Relaxed structures from a DFT study of Mo on an outer site of N in free-standing monolayer MoSi2N4

They can include metastable forms and reference structures, such as a clean host or a free molecule. Learned potentials proposed many of the starting structures, and made any amorphous part.

A slab (Mo37N143Si72, charge +2, net moment 5 μB), relaxed in r2SCAN+rVV10:
252
Lattice="17.3378 0 0 -8.6689 15.015 0 0 0 23" pbc="T T F"
N 1.445 0.835 7.421
N 4.33 0.835 7.41
N 7.22 0.835 7.401
N 10.114 0.834 7.393
N 13.007 0.835 7.398
N 15.897 0.835 7.412
N 0.001 3.333 7.41
N 2.888 3.333 7.412
N 5.777 3.336 7.398
N 8.668 3.336 7.39
N 11.559 3.336 7.392
N 14.451 3.336 7.398
N -1.444 5.836 7.4
N 1.445 5.835 7.402
N 4.333 5.836 7.399
N 7.223 5.839 7.392
N 10.114 5.84 7.387
N 13.004 5.839 7.389
N -2.889 8.342 7.393
N 0 8.34 7.397
N 2.889 8.34 7.399
N 5.779 8.342 7.393
N 8.669 8.343 7.389
N 11.559 8.343 7.392
N -4.337 10.847 7.399
N -1.446 10.846 7.399
N 1.445 10.845 7.397
N 4.336 10.846 7.397
N 7.226 10.847 7.4
N 10.114 10.847 7.398
N -2.894 13.349 7.403
N -0.002 13.348 7.397
N 2.891 13.348 7.399
N 5.783 13.349 7.402
N -5.782 13.35 7.412
N 8.672 13.35 7.41
Si 0.001 1.668 7.9
Si 2.888 1.668 7.901
Si 5.776 1.669 7.883
Si 8.668 1.669 7.873
Si 11.559 1.668 7.872
Si 14.45 1.669 7.883
Si -1.444 4.168 7.883
Si 1.444 4.168 7.89
Si 4.334 4.169 7.883
Si 7.223 4.17 7.871
Si 10.113 4.171 7.868
Si 13.004 4.171 7.871
Si -2.889 6.673 7.872
Si 0.001 6.672 7.879
Si 2.889 6.671 7.879
Si 5.778 6.673 7.872
Si 8.669 6.674 7.868
Si 11.559 6.673 7.868
Si -4.334 9.177 7.873
Si -1.445 9.176 7.875
Si 1.444 9.176 7.877
Si 4.335 9.176 7.875
Si 7.224 9.177 7.872
Si 10.113 9.177 7.871
Si -5.781 11.68 7.883
Si -2.892 11.68 7.879
Si 0 11.679 7.877
Si 2.89 11.679 7.877
Si 5.78 11.68 7.879
Si 8.671 11.681 7.883
Si -7.224 14.183 7.9
Si -4.337 14.183 7.89
Si -1.447 14.182 7.879
Si 1.444 14.181 7.876
Si 4.337 14.182 7.879
Si 7.227 14.182 7.89
N 0.006 1.669 9.645
N 2.887 1.663 9.646
N 5.77 1.672 9.626
N 8.672 1.67 9.615
N 11.559 1.664 9.615
N 14.45 1.672 9.626
N -1.443 4.162 9.626
N 1.441 4.167 9.633
N 4.336 4.168 9.626
N 7.224 4.167 9.613
N 10.11 4.173 9.61
N 13.007 4.173 9.613
N -2.892 6.675 9.615
N 0.004 6.674 9.621
N 2.889 6.668 9.621
N 5.775 6.675 9.615
N 8.672 6.676 9.61
N 11.559 6.67 9.61
N -4.331 9.179 9.615
N -1.444 9.173 9.618
N 1.441 9.177 9.62
N 4.337 9.179 9.618
N 7.224 9.173 9.615
N 10.11 9.178 9.613
N -5.783 11.679 9.626
N -2.894 11.682 9.622
N 0.002 11.681 9.62
N 2.89 11.675 9.62
N 5.777 11.682 9.621
N 8.676 11.685 9.626
N -7.228 14.187 9.646
N -4.336 14.186 9.633
N -1.447 14.178 9.622
N 1.441 14.182 9.618
N 4.339 14.184 9.621
N 7.229 14.18 9.633
Mo -0.001 0.002 10.889
Mo 2.888 -0.001 10.89
Mo 5.782 0.002 10.867
Mo 8.667 0.002 10.859
Mo 14.449 0.002 10.867
Mo -1.443 2.5 10.881
Mo 1.447 2.502 10.889
Mo 4.33 2.503 10.881
Mo 7.226 2.502 10.857
Mo 10.116 2.505 10.853
Mo 13 2.506 10.857
Mo -2.89 5.007 10.857
Mo -0.003 5.007 10.867
Mo 2.891 5.004 10.867
Mo 5.784 5.007 10.857
Mo 8.668 5.007 10.852
Mo 11.557 5.004 10.852
Mo -1.446 7.506 10.859
Mo 1.447 7.509 10.863
Mo 4.333 7.509 10.859
Mo 7.225 7.505 10.853
Mo 10.116 7.508 10.852
Mo 13.001 7.509 10.853
Mo -2.888 10.011 10.859
Mo -0.002 10.012 10.861
Mo 2.889 10.008 10.861
Mo 5.781 10.011 10.859
Mo 8.668 10.009 10.857
Mo 11.558 10.006 10.857
Mo -7.222 12.516 10.881
Mo -4.337 12.513 10.867
Mo -1.445 12.511 10.863
Mo 1.447 12.514 10.861
Mo 4.332 12.514 10.863
Mo 7.224 12.509 10.867
Mo 2.889 15.013 10.859
N 0.014 1.664 12.147
N 2.878 1.658 12.148
N 5.788 1.674 12.105
N 8.676 1.673 12.097
N 11.555 1.667 12.097
N 14.432 1.674 12.105
N -1.454 4.176 12.105
N 1.441 4.18 12.112
N 4.347 4.182 12.104
N 7.229 4.17 12.097
N 10.11 4.174 12.094
N 13.002 4.176 12.097
N -2.897 6.677 12.097
N 0.001 6.678 12.105
N 2.892 6.672 12.105
N 5.78 6.677 12.097
N 8.673 6.675 12.094
N 11.557 6.669 12.094
N -4.332 9.174 12.097
N -1.445 9.172 12.101
N 1.441 9.179 12.103
N 4.338 9.178 12.101
N 7.225 9.168 12.097
N 10.11 9.173 12.097
N -5.777 11.662 12.105
N -2.892 11.677 12.105
N 0.004 11.68 12.103
N 2.889 11.675 12.103
N 5.775 11.677 12.105
N 8.669 11.668 12.104
N -7.228 14.196 12.147
N -4.325 14.18 12.112
N -1.442 14.178 12.105
N 1.441 14.184 12.102
N 4.334 14.184 12.105
N 7.218 14.174 12.112
Si 5.806 1.673 13.844
Si 8.678 1.671 13.839
Si 11.55 1.67 13.839
Si 14.42 1.673 13.844
Si -1.463 4.193 13.844
Si 4.352 4.193 13.844
Si 7.232 4.175 13.839
Si 10.113 4.173 13.835
Si 12.996 4.176 13.839
Si -2.896 6.68 13.839
Si -0.002 6.68 13.847
Si 2.892 6.679 13.847
Si 5.785 6.68 13.838
Si 8.671 6.673 13.835
Si 11.557 6.672 13.835
Si -4.331 9.168 13.839
Si -1.444 9.176 13.843
Si 1.444 9.178 13.845
Si 4.334 9.177 13.843
Si 7.221 9.167 13.838
Si 10.113 9.168 13.838
Si -5.769 11.652 13.844
Si -2.886 11.674 13.847
Si 0.002 11.678 13.845
Si 2.888 11.678 13.845
Si 5.775 11.674 13.847
Si 8.659 11.653 13.844
Si -1.438 14.18 13.847
Si 1.444 14.18 13.843
Si 4.328 14.181 13.847
Si -0.009 1.675 13.906
Si 2.898 1.674 13.907
Si 1.444 4.185 13.853
Si -7.224 14.171 13.906
Si -4.323 14.175 13.853
Si 7.212 14.174 13.853
N 4.394 0.828 14.334
N 7.246 0.835 14.325
N 10.114 0.834 14.324
N 12.982 0.835 14.328
N 15.833 0.828 14.332
N 5.792 3.344 14.325
N 8.674 3.339 14.32
N 11.554 3.339 14.318
N 14.435 3.344 14.326
N -0.024 3.393 14.334
N 2.914 3.393 14.332
N 7.228 5.842 14.318
N 10.114 5.839 14.318
N 12.999 5.843 14.32
N -1.456 5.858 14.325
N 1.445 5.856 14.332
N 4.345 5.858 14.327
N -2.889 8.342 14.324
N 0 8.347 14.328
N 2.89 8.347 14.326
N 5.779 8.342 14.324
N 8.668 8.337 14.32
N 11.559 8.337 14.318
N -4.324 10.826 14.328
N -1.441 10.842 14.326
N 1.445 10.845 14.327
N 4.33 10.842 14.328
N 7.213 10.826 14.325
N 10.114 10.83 14.325
N -5.744 13.298 14.332
N -2.876 13.339 14.332
N 0.004 13.345 14.328
N 2.885 13.345 14.326
N 5.765 13.339 14.332
N 8.633 13.299 14.334
Mo 1.443 0.834 15.613

A slab (Mo37N143Si72, charge +1), relaxed in r2SCAN+rVV10:
252
Lattice="17.3378 0 0 -8.6689 15.015 0 0 0 23" pbc="T T F"
N 1.445 0.832 7.496
N 4.338 0.833 7.492
N 7.227 0.833 7.496
N 10.114 0.834 7.497
N 13.001 0.833 7.496
N 15.889 0.833 7.493
N -0.002 3.339 7.495
N 2.892 3.339 7.495
N 5.781 3.339 7.5
N 8.669 3.34 7.503
N 11.558 3.34 7.503
N 14.446 3.339 7.5
N -1.447 5.841 7.506
N 1.445 5.842 7.5
N 4.336 5.841 7.506
N 7.225 5.843 7.508
N 10.114 5.844 7.507
N 13.002 5.843 7.508
N -2.893 8.343 7.512
N -0.001 8.342 7.507
N 2.891 8.342 7.507
N 5.782 8.343 7.512
N 8.67 8.346 7.512
N 11.557 8.346 7.512
N -4.338 10.846 7.515
N -1.446 10.843 7.506
N 1.445 10.842 7.504
N 4.336 10.843 7.506
N 7.227 10.846 7.515
N 10.114 10.847 7.516
N -5.78 13.347 7.509
N -2.889 13.345 7.502
N 0 13.344 7.5
N 2.889 13.344 7.5
N 5.778 13.345 7.502
N 8.67 13.347 7.509
Si -0.003 1.667 7.974
Si 2.892 1.667 7.974
Si 5.783 1.669 7.98
Si 8.67 1.669 7.985
Si 11.557 1.669 7.985
Si 14.444 1.669 7.98
Si -1.447 4.173 7.988
Si 1.445 4.173 7.979
Si 4.337 4.173 7.988
Si 7.225 4.175 7.992
Si 10.114 4.175 7.992
Si 13.002 4.175 7.992
Si -2.892 6.675 7.998
Si -0.001 6.674 7.992
Si 2.89 6.674 7.992
Si 5.781 6.675 7.998
Si 8.67 6.678 7.998
Si 11.557 6.678 7.998
Si -4.337 9.178 8.002
Si -1.446 9.176 7.996
Si 1.445 9.175 7.994
Si 4.335 9.176 7.996
Si 7.226 9.178 8.002
Si 10.114 9.18 8.003
Si -5.781 11.681 8.005
Si -2.89 11.678 7.995
Si 0 11.677 7.992
Si 2.889 11.677 7.992
Si 5.779 11.678 7.995
Si 8.67 11.681 8.005
Si -7.224 14.181 7.994
Si -4.332 14.18 7.987
Si -1.443 14.18 7.987
Si 1.445 14.18 7.987
Si 4.332 14.18 7.987
Si 7.222 14.18 7.987
N -0.007 1.665 9.711
N 2.897 1.665 9.712
N 5.786 1.671 9.719
N 8.672 1.671 9.723
N 11.555 1.671 9.723
N 14.441 1.671 9.719
N -1.449 4.173 9.729
N 1.445 4.172 9.718
N 4.338 4.173 9.729
N 7.223 4.178 9.731
N 10.114 4.179 9.73
N 13.004 4.179 9.731
N -2.891 6.672 9.737
N -0.001 6.669 9.732
N 2.891 6.669 9.732
N 5.78 6.672 9.737
N 8.669 6.68 9.737
N 11.558 6.68 9.737
N -4.338 9.179 9.74
N -1.446 9.173 9.734
N 1.445 9.171 9.732
N 4.335 9.173 9.734
N 7.227 9.179 9.74
N 10.114 9.184 9.742
N -5.786 11.686 9.745
N -2.89 11.677 9.733
N 0 11.675 9.73
N 2.889 11.675 9.73
N 5.779 11.677 9.733
N 8.676 11.686 9.745
N -7.224 14.18 9.737
N -4.333 14.177 9.726
N -1.442 14.179 9.725
N 1.445 14.18 9.725
N 4.332 14.179 9.725
N 7.223 14.177 9.726
Mo 1.445 2.5 10.94
Mo 5.784 0 10.966
Mo 8.671 0.001 10.968
Mo 11.556 0.001 10.968
Mo 14.443 0 10.966
Mo 4.345 2.504 10.958
Mo 7.231 2.507 10.965
Mo 10.114 2.507 10.967
Mo 12.996 2.507 10.965
Mo 15.882 2.504 10.958
Mo -2.888 5.005 10.984
Mo -0.002 5 10.972
Mo 2.891 5 10.973
Mo 5.778 5.005 10.984
Mo 8.669 5.011 10.976
Mo 11.558 5.011 10.976
Mo -4.335 7.51 10.982
Mo -1.445 7.505 10.978
Mo 1.445 7.502 10.976
Mo 4.334 7.505 10.978
Mo 7.224 7.51 10.982
Mo 10.114 7.514 10.983
Mo -5.78 10.017 10.987
Mo -2.889 10.01 10.979
Mo 0 10.007 10.975
Mo 2.889 10.007 10.975
Mo 5.778 10.01 10.979
Mo 8.67 10.017 10.987
Mo -7.224 12.529 11.003
Mo -4.333 12.513 10.977
Mo -1.443 12.511 10.973
Mo 1.445 12.511 10.972
Mo 4.332 12.511 10.973
Mo 7.222 12.513 10.977
Mo -5.777 15.012 10.967
Mo 8.666 15.012 10.967
N 0.001 1.668 12.173
N 2.888 1.668 12.174
N 5.793 1.673 12.203
N 8.673 1.672 12.211
N 11.554 1.672 12.211
N 14.434 1.674 12.203
N 1.445 4.146 12.202
N -1.43 4.154 12.24
N 4.319 4.154 12.24
N 7.226 4.171 12.22
N 10.114 4.175 12.217
N 13.001 4.171 12.22
N -2.888 6.672 12.226
N 0 6.664 12.22
N 2.889 6.664 12.22
N 5.777 6.672 12.226
N 8.669 6.677 12.225
N 11.558 6.677 12.225
N -4.333 9.179 12.226
N -1.443 9.172 12.222
N 1.445 9.17 12.219
N 4.332 9.172 12.222
N 7.223 9.179 12.226
N 10.114 9.183 12.231
N -5.776 11.69 12.234
N -2.886 11.678 12.221
N 0.001 11.676 12.217
N 2.888 11.676 12.217
N 5.776 11.678 12.221
N 8.666 11.69 12.234
N -4.329 14.181 12.212
N -1.442 14.183 12.213
N 1.445 14.182 12.214
N 4.331 14.183 12.213
N 7.219 14.181 12.212
N -7.224 14.24 12.271
Si -0.107 1.639 13.854
Si 2.995 1.638 13.854
Si 5.837 1.669 13.932
Si 8.685 1.67 13.945
Si 11.542 1.67 13.945
Si 14.389 1.669 13.932
Si 1.444 4.165 13.908
Si -4.308 14.165 13.944
Si -1.431 14.174 13.948
Si 1.445 14.176 13.949
Si 4.32 14.174 13.948
Si 7.197 14.165 13.944
Si -1.468 4.168 13.979
Si 4.356 4.168 13.979
Si 7.237 4.177 13.954
Si 10.114 4.178 13.952
Si 12.989 4.177 13.954
Si -2.895 6.675 13.96
Si -0.002 6.666 13.953
Si 2.892 6.666 13.953
Si 5.784 6.675 13.96
Si 8.671 6.681 13.96
Si 11.556 6.681 13.96
Si -4.336 9.181 13.962
Si -1.443 9.169 13.956
Si 1.445 9.167 13.954
Si 4.333 9.169 13.956
Si 7.225 9.181 13.962
Si 10.114 9.186 13.966
Si -5.781 11.693 13.968
Si -2.883 11.67 13.955
Si 0.003 11.67 13.952
Si 2.886 11.67 13.952
Si 5.772 11.67 13.956
Si 8.67 11.693 13.968
Si -7.224 14.272 14.038
N 4.416 0.82 14.415
N 7.255 0.829 14.442
N 10.113 0.829 14.443
N 12.972 0.829 14.442
N 15.81 0.821 14.416
N 8.675 3.337 14.445
N 11.552 3.337 14.445
N 1.445 5.816 14.44
N 0.001 8.329 14.449
N 2.888 8.329 14.449
N -1.44 10.836 14.449
N 1.445 10.834 14.446
N 4.329 10.836 14.449
N -2.873 13.337 14.447
N 0.005 13.339 14.444
N 2.884 13.339 14.444
N 5.762 13.337 14.447
N 0.013 3.313 14.489
N 2.876 3.313 14.49
N 5.797 3.33 14.455
N 14.43 3.33 14.455
N -1.447 5.833 14.46
N 4.336 5.832 14.46
N 7.227 5.841 14.453
N 10.114 5.843 14.451
N 13 5.841 14.453
N -2.89 8.341 14.453
N 5.78 8.341 14.453
N 8.669 8.348 14.456
N 11.558 8.348 14.456
N -4.334 10.851 14.454
N 7.224 10.851 14.454
N 10.114 10.858 14.462
N -5.769 13.37 14.47
N 8.658 13.371 14.47
Mo 1.443 1.644 15.508

A slab (Mo37N143Si72, charge +1, net moment 2 μB), relaxed in r2SCAN+rVV10:
252
Lattice="17.3378 0 0 -8.6689 15.015 0 0 0 23" pbc="T T F"
N 1.445 0.835 7.428
N 4.331 0.835 7.418
N 7.221 0.835 7.408
N 10.114 0.834 7.402
N 13.006 0.835 7.408
N 15.897 0.835 7.418
N 0.001 3.333 7.418
N 2.888 3.333 7.418
N 5.777 3.336 7.407
N 8.668 3.336 7.4
N 11.559 3.336 7.4
N 14.45 3.336 7.407
N -1.444 5.837 7.408
N 1.445 5.836 7.411
N 4.333 5.837 7.408
N 7.223 5.839 7.399
N 10.114 5.84 7.397
N 13.004 5.839 7.399
N -2.889 8.342 7.402
N 0 8.341 7.406
N 2.889 8.341 7.406
N 5.779 8.342 7.402
N 8.669 8.343 7.399
N 11.559 8.343 7.399
N -4.336 10.847 7.407
N -1.446 10.846 7.406
N 1.445 10.845 7.406
N 4.336 10.846 7.406
N 7.226 10.847 7.407
N 10.114 10.847 7.407
N -5.782 13.35 7.418
N -2.893 13.349 7.411
N -0.001 13.348 7.406
N 2.891 13.348 7.406
N 5.783 13.349 7.411
N 8.672 13.35 7.418
Si 0.001 1.668 7.914
Si 2.889 1.668 7.914
Si 5.777 1.669 7.899
Si 8.668 1.669 7.89
Si 11.559 1.669 7.89
Si 14.45 1.669 7.899
Si -1.444 4.169 7.899
Si 1.445 4.169 7.905
Si 4.334 4.169 7.899
Si 7.223 4.171 7.888
Si 10.114 4.171 7.885
Si 13.004 4.171 7.888
Si -2.889 6.673 7.889
Si 0 6.672 7.895
Si 2.889 6.672 7.895
Si 5.779 6.673 7.889
Si 8.669 6.674 7.885
Si 11.559 6.674 7.885
Si -4.335 9.177 7.889
Si -1.445 9.176 7.892
Si 1.445 9.176 7.894
Si 4.334 9.176 7.892
Si 7.224 9.177 7.889
Si 10.114 9.177 7.888
Si -5.781 11.68 7.899
Si -2.891 11.68 7.895
Si -0.001 11.679 7.894
Si 2.89 11.679 7.894
Si 5.781 11.68 7.895
Si 8.67 11.68 7.899
Si -7.224 14.182 7.914
Si -4.337 14.183 7.905
Si -1.447 14.182 7.896
Si 1.445 14.181 7.892
Si 4.336 14.182 7.895
Si 7.226 14.183 7.905
N 5.774 1.67 9.638
N 8.668 1.668 9.628
N 11.559 1.668 9.628
N 14.453 1.67 9.638
N -1.444 4.166 9.638
N 1.445 4.166 9.643
N 4.333 4.166 9.638
N 7.224 4.171 9.626
N 10.114 4.171 9.623
N 13.003 4.171 9.626
N -2.889 6.674 9.628
N 0 6.672 9.634
N 2.889 6.672 9.634
N 5.779 6.674 9.628
N 8.669 6.674 9.623
N 11.559 6.674 9.623
N -4.334 9.177 9.628
N -1.444 9.177 9.631
N 1.445 9.176 9.632
N 4.334 9.177 9.63
N 7.224 9.177 9.628
N 10.114 9.176 9.626
N -5.783 11.682 9.638
N -2.891 11.68 9.634
N -0.001 11.679 9.632
N 2.89 11.679 9.632
N 5.78 11.68 9.634
N 8.673 11.682 9.638
N -4.339 14.184 9.644
N -1.446 14.182 9.634
N 1.445 14.181 9.631
N 4.336 14.182 9.634
N 7.228 14.184 9.643
N 0.003 1.667 9.655
N 2.887 1.667 9.655
N -7.224 14.184 9.655
Mo 0.001 0.001 10.898
Mo 2.889 0.001 10.898
Mo 5.78 0.002 10.878
Mo 8.669 0.001 10.872
Mo 11.558 0.001 10.872
Mo 14.447 0.002 10.878
Mo -1.443 2.502 10.89
Mo 1.445 2.502 10.898
Mo 4.333 2.502 10.891
Mo 7.226 2.504 10.87
Mo 10.114 2.504 10.866
Mo 13.001 2.504 10.87
Mo -2.892 5.006 10.87
Mo -0.002 5.006 10.878
Mo 2.891 5.006 10.878
Mo 5.782 5.006 10.87
Mo 8.67 5.006 10.865
Mo 11.558 5.006 10.865
Mo -4.335 7.508 10.866
Mo -1.445 7.508 10.872
Mo 1.445 7.508 10.875
Mo 4.335 7.508 10.872
Mo 7.225 7.507 10.866
Mo 10.114 7.507 10.865
Mo -5.78 10.008 10.87
Mo -2.89 10.01 10.872
Mo 0 10.01 10.873
Mo 2.89 10.01 10.873
Mo 5.779 10.01 10.872
Mo 8.669 10.008 10.87
Mo -7.224 12.515 10.89
Mo -4.335 12.512 10.878
Mo -1.445 12.513 10.875
Mo 1.445 12.513 10.873
Mo 4.334 12.513 10.875
Mo 7.225 12.512 10.878
N 5.79 1.672 12.116
N 8.672 1.671 12.109
N 11.555 1.671 12.109
N 14.437 1.672 12.116
N -1.453 4.179 12.116
N 1.445 4.177 12.122
N 4.343 4.179 12.116
N 7.229 4.174 12.109
N 10.114 4.173 12.106
N 12.999 4.174 12.109
N -2.894 6.676 12.109
N -0.002 6.676 12.116
N 2.892 6.676 12.116
N 5.783 6.676 12.109
N 8.67 6.673 12.106
N 11.557 6.673 12.106
N -4.335 9.172 12.109
N -1.445 9.176 12.114
N 1.445 9.177 12.115
N 4.335 9.176 12.114
N 7.224 9.172 12.109
N 10.114 9.171 12.109
N -5.777 11.668 12.116
N -2.889 11.676 12.116
N 0 11.678 12.115
N 2.889 11.679 12.115
N 5.778 11.676 12.116
N 8.666 11.668 12.116
N -4.329 14.178 12.122
N -1.442 14.182 12.117
N 1.445 14.182 12.114
N 4.332 14.182 12.117
N 7.219 14.178 12.122
N 0.011 1.662 12.153
N 2.879 1.662 12.154
N -7.224 14.194 12.153
Si 8.677 1.67 13.847
Si 11.55 1.67 13.847
Si 7.232 4.175 13.847
Si 10.114 4.173 13.844
Si 12.996 4.176 13.847
Si -2.896 6.68 13.847
Si 5.785 6.68 13.847
Si 8.671 6.673 13.844
Si 11.557 6.673 13.844
Si -4.332 9.168 13.847
Si 7.221 9.168 13.847
Si 10.114 9.168 13.847
Si -0.012 1.676 13.904
Si 2.901 1.675 13.905
Si 5.807 1.673 13.852
Si 14.42 1.673 13.852
Si -1.463 4.193 13.852
Si 1.445 4.185 13.859
Si 4.352 4.193 13.852
Si -0.002 6.68 13.855
Si 2.892 6.68 13.855
Si -1.444 9.177 13.851
Si 1.445 9.178 13.853
Si 4.334 9.177 13.851
Si -5.769 11.652 13.852
Si -2.886 11.674 13.855
Si 0.001 11.678 13.853
Si 2.888 11.678 13.853
Si 5.775 11.674 13.855
Si 8.659 11.652 13.852
Si -7.224 14.168 13.903
Si -4.323 14.174 13.859
Si -1.438 14.18 13.855
Si 1.445 14.18 13.852
Si 4.328 14.18 13.855
Si 7.212 14.175 13.859
N 4.393 0.828 14.348
N 7.245 0.835 14.343
N 10.114 0.834 14.34
N 12.982 0.835 14.343
N 15.835 0.828 14.348
N 5.792 3.344 14.341
N 8.674 3.339 14.336
N 11.554 3.339 14.336
N 14.435 3.344 14.341
N -0.024 3.391 14.347
N 2.913 3.391 14.348
N 7.228 5.842 14.336
N 10.114 5.839 14.334
N 12.999 5.843 14.336
N -1.456 5.858 14.343
N 1.445 5.855 14.346
N 4.345 5.858 14.342
N -2.889 8.342 14.339
N 0 8.347 14.343
N 2.89 8.347 14.343
N 5.779 8.342 14.339
N 8.668 8.337 14.336
N 11.559 8.337 14.336
N -4.324 10.826 14.343
N -1.441 10.842 14.343
N 1.445 10.845 14.343
N 4.33 10.842 14.343
N 7.214 10.826 14.342
N 10.114 10.83 14.34
N -5.745 13.3 14.348
N -2.876 13.339 14.347
N 0.004 13.345 14.343
N 2.885 13.345 14.343
N 5.766 13.34 14.347
N 8.635 13.3 14.348
Mo 1.443 0.833 15.603
